Relaxed surfaces of AlFe3 (Fm-3m)

Miller indices refer to the conventional cell with roughly a = 5.8 Å. A slab's termination, or an adsorbate's site, needn't be the most stable one. Unless it was free, the lattice is the bulk crystal's, which may come from another functional.

A (110) slab (5 Al and 15 Fe atoms, net moment 38.5 μB), relaxed in r2SCAN:
20
Lattice="4.0905 0 0 0 5.7849 0 0 0 22.3211" pbc="T T F"
Al 0 0 7.023
Fe 2.045 1.521 7.024
Fe 2.045 4.264 7.024
Fe 0 2.892 7.255
Fe 2.045 0 9.091
Fe 0 1.427 9.125
Fe 0 4.358 9.125
Al 2.045 2.892 9.159
Al 0 0 11.161
Fe 2.045 1.422 11.161
Fe 0 2.892 11.161
Fe 2.045 4.363 11.161
Fe 2.045 0 13.23
Fe 0 1.427 13.196
Al 2.045 2.892 13.162
Fe 0 4.358 13.196
Fe 0 2.892 15.066
Al 0 0 15.298
Fe 2.045 1.521 15.297
Fe 2.045 4.264 15.297

A (100) slab (4 Al and 12 Fe atoms, net moment 31.1 μB), relaxed in r2SCAN with the first 8 atoms held:
16
Lattice="4.0905 0 0 0 4.0905 0 0 0 24.2635" pbc="T T F"
Fe 2.045 0 9.962
Fe 0 2.045 9.962
Al 0 0 11.409
Fe 2.045 2.045 11.409
Fe 2.045 0 12.855
Fe 0 2.045 12.855
Fe 0 0 14.301
Al 2.045 2.045 14.301
Fe 2.045 0 7.026
Fe 0 2.045 7.026
Fe 0 0 8.524
Al 2.045 2.045 8.542
Fe 2.045 0 15.762
Fe 0 2.045 15.762
Fe 2.045 2.045 17.048
Al 0 0 17.131

A (311) slab (12 Al and 36 Fe atoms, net moment 93 μB), relaxed in r2SCAN:
48
Lattice="7.085 0 0 2.3617 7.8328 0 0 0 24.6053" pbc="T T F"
Al 2.611 7.781 7.141
Fe 1.201 3.879 7.313
Fe 4.992 0.669 7.709
Fe 2.406 1.388 8.062
Fe 3.47 5.368 8.105
Fe 8.28 6.124 8.343
Fe 7.097 2.054 8.43
Al 5.867 6.634 8.613
Al 4.755 3 8.659
Fe 2.367 3.545 9.254
Fe 3.653 7.447 9.318
Fe 7.044 4.296 9.629
Fe 6.029 0.314 9.816
Fe 3.643 1.046 10.041
Fe 4.689 5.004 10.144
Al 2.322 5.716 10.549
Al 1.266 1.735 10.643
Fe 5.92 2.508 10.938
Fe 7.035 6.406 10.908
Fe 3.546 3.18 11.458
Fe 4.77 7.141 11.489
Fe 8.215 3.923 11.784
Fe 2.408 7.813 11.946
Al 4.749 0.701 12.288
Al 5.878 4.639 12.317
Fe 3.496 5.36 12.659
Fe 2.412 1.417 12.822
Fe 7.082 2.16 13.147
Fe 8.219 6.033 13.116
Fe 4.707 2.833 13.668
Fe 5.954 6.768 13.697
Al 2.277 3.606 13.962
Al 3.582 7.457 14.056
Fe 5.939 0.336 14.461
Fe 6.984 4.294 14.564
Fe 4.598 5.026 14.789
Fe 3.583 1.044 14.976
Fe 2.252 5.726 15.287
Fe 1.176 1.796 15.351
Al 5.872 2.341 15.946
Al 7.122 6.54 15.992
Fe 3.53 3.287 16.175
Fe 4.709 7.049 16.262
Fe 8.221 3.953 16.543
Fe 2.435 7.805 16.5
Fe 5.635 4.672 16.896
Fe 2.342 1.461 17.292
Al 3.294 5.392 17.464

A (210) slab (16 Al and 48 Fe atoms, net moment 123.3 μB), relaxed in r2SCAN:
64
Lattice="5.7849 0 0 0 12.9354 0 0 0 24.4883" pbc="T T F"
Al 0 0.077 7.204
Fe 2.892 0.028 7.283
Fe 1.467 11.024 7.675
Fe 4.318 11.024 7.675
Fe 1.469 4.66 7.928
Fe 4.316 4.66 7.928
Al 0 8.973 8.107
Fe 2.892 9.095 8.323
Al 2.892 2.621 8.435
Fe 0 2.677 8.604
Fe 1.479 6.987 8.778
Fe 4.306 6.987 8.778
Fe 1.46 0.68 9.065
Fe 4.325 0.68 9.065
Fe 0 11.642 9.638
Al 2.892 11.636 9.665
Fe 2.892 5.192 9.84
Al 0 5.222 9.881
Fe 1.424 9.665 10.107
Fe 4.361 9.665 10.107
Fe 1.455 3.25 10.481
Fe 4.33 3.25 10.481
Al 2.892 7.747 10.74
Fe 0 7.75 10.746
Al 0 1.257 11.002
Fe 2.892 1.269 11.002
Fe 1.439 12.228 11.592
Fe 4.345 12.228 11.592
Fe 1.454 5.953 11.763
Fe 4.331 5.953 11.763
Al 0 10.228 12.077
Fe 2.892 10.244 12.082
Fe 0 3.985 12.406
Al 2.892 4.001 12.412
Fe 1.438 8.276 12.725
Fe 4.347 8.276 12.725
Fe 1.453 2.001 12.897
Fe 4.332 2.001 12.897
Fe 0 0.025 13.487
Al 2.892 0.037 13.487
Al 0 6.482 13.748
Fe 2.892 6.479 13.742
Fe 1.437 10.979 14.007
Fe 4.348 10.979 14.007
Fe 1.469 4.564 14.381
Fe 4.316 4.564 14.381
Fe 0 9.037 14.649
Al 2.892 9.007 14.607
Al 0 2.593 14.824
Fe 2.892 2.587 14.85
Fe 1.433 0.614 15.423
Fe 4.352 0.614 15.423
Fe 1.414 7.242 15.71
Fe 4.371 7.242 15.71
Fe 2.892 11.552 15.884
Al 0 11.608 16.053
Fe 0 5.134 16.166
Al 2.892 5.256 16.381
Fe 1.423 9.569 16.56
Fe 4.361 9.569 16.56
Fe 1.425 3.205 16.814
Fe 4.36 3.205 16.814
Fe 0 1.266 17.206
Al 2.892 1.216 17.284

A (331) slab (16 Al and 48 Fe atoms, net moment 123.9 μB), relaxed in r2SCAN:
64
Lattice="4.0905 0 0 0 17.8302 0 0 0 24.7571" pbc="T T F"
Fe 0 2.76 7.25
Fe 2.045 1.317 7.441
Fe 0 10.219 7.599
Al 2.045 8.749 7.67
Al 0 17.759 7.723
Fe 2.045 16.315 8.037
Fe 0 7.419 8.093
Fe 2.045 6.145 8.56
Fe 2.045 13.702 8.649
Fe 0 15.068 8.628
Fe 0 4.794 8.763
Al 2.045 3.373 8.874
Al 0 12.302 9.047
Fe 2.045 10.812 9.154
Fe 0 1.888 9.381
Fe 2.045 0.446 9.715
Fe 0 9.338 9.773
Fe 2.045 7.964 10.099
Fe 0 16.931 10.11
Al 2.045 15.5 10.426
Al 0 6.575 10.482
Fe 2.045 5.116 10.732
Fe 0 14.067 10.809
Fe 2.045 12.645 11.025
Fe 0 3.743 11.081
Fe 2.045 2.363 11.277
Fe 0 11.283 11.368
Al 2.045 9.909 11.625
Al 0 1.005 11.728
Fe 2.045 17.402 12.017
Fe 0 8.49 12.075
Fe 2.045 7.02 12.376
Fe 0 15.971 12.381
Fe 0 5.59 12.74
Fe 2.045 14.502 12.682
Al 2.045 4.156 13.03
Al 0 13.082 13.132
Fe 2.045 11.708 13.389
Fe 0 2.798 13.48
Fe 2.045 1.419 13.676
Fe 0 10.346 13.732
Fe 2.045 8.925 13.948
Fe 0 0.045 14.025
Al 0 7.491 14.331
Al 2.045 16.416 14.275
Fe 2.045 6.06 14.647
Fe 0 15.028 14.658
Fe 0 4.715 15.043
Fe 2.045 13.654 14.984
Fe 2.045 3.274 15.376
Fe 0 12.18 15.603
Al 2.045 10.69 15.71
Al 0 1.788 15.883
Fe 2.045 0.367 15.994
Fe 2.045 7.923 16.129
Fe 0 9.29 16.108
Fe 0 16.847 16.197
Fe 0 6.676 16.72
Fe 2.045 15.573 16.665
Al 2.045 5.233 17.035
Al 0 14.243 17.087
Fe 2.045 12.772 17.158
Fe 0 3.844 17.316
Fe 2.045 2.401 17.507
